Relaxed point defects in ZnSe (F-43m)

Each is one defect in a periodic cell, named by the atoms that it adds and removes. Nearby atoms may have rearranged, and its site needn't be the most stable one. Unless it was free, the lattice is the bulk crystal's, which may come from another functional.

One Zn vacancy (Se32Zn31), relaxed in r2SCAN:
63
Lattice="0 11.3309 0 -11.3309 0 0 -11.3309 11.3309 11.3309" pbc="T T T"
Zn -5.665 0 0
Zn -8.55 2.781 0.047
Zn -5.665 5.665 0
Zn 0 5.665 0
Zn -2.781 8.55 0.047
Se -9.985 1.346 1.346
Se -1.346 9.985 1.346
Se -4.237 1.415 1.415
Se -7.086 4.245 1.414
Se -1.415 4.237 1.415
Se -9.916 7.093 1.415
Se -4.245 7.086 1.414
Se -7.093 9.916 1.415
Zn -11.284 2.781 2.781
Zn -5.663 2.823 2.823
Zn -8.508 5.668 2.823
Zn -2.823 5.663 2.823
Zn -5.668 8.508 2.823
Zn -11.378 8.55 2.781
Zn -2.781 11.284 2.781
Zn -8.55 11.378 2.781
Se -9.917 4.245 4.245
Se -4.248 4.248 4.248
Se -12.745 7.086 4.245
Se -7.083 7.083 4.248
Se -9.916 9.916 4.237
Se -4.245 9.917 4.245
Se -12.745 12.745 4.237
Se -7.086 12.745 4.245
Zn -11.331 5.665 5.665
Zn -5.665 5.665 5.665
Zn -14.154 8.508 5.668
Zn -8.508 8.508 5.663
Zn -11.331 11.331 5.665
Zn -5.665 11.331 5.665
Zn -14.154 14.154 5.663
Zn -8.508 14.154 5.668
Se -15.579 7.083 7.083
Se -9.917 7.086 7.086
Se -12.745 9.916 7.093
Se -7.086 9.917 7.086
Se -15.575 12.745 7.086
Se -9.916 12.745 7.093
Se -12.745 15.575 7.086
Se -7.083 15.579 7.083
Zn -16.994 8.508 8.508
Zn -16.999 14.154 8.508
Zn -14.154 16.999 8.508
Zn -8.508 16.994 8.508
Zn -11.284 8.55 8.55
Zn -8.55 11.284 8.55
Zn -14.112 11.378 8.55
Zn -11.378 14.112 8.55
Se -15.568 9.916 9.916
Se -18.424 12.745 9.916
Se -15.575 15.575 9.917
Se -9.916 15.568 9.916
Se -18.417 18.417 9.917
Se -12.745 18.424 9.916
Se -9.985 9.985 9.985
Se -12.677 12.677 9.985
Zn -14.112 14.112 11.284
Zn -19.881 19.881 11.284
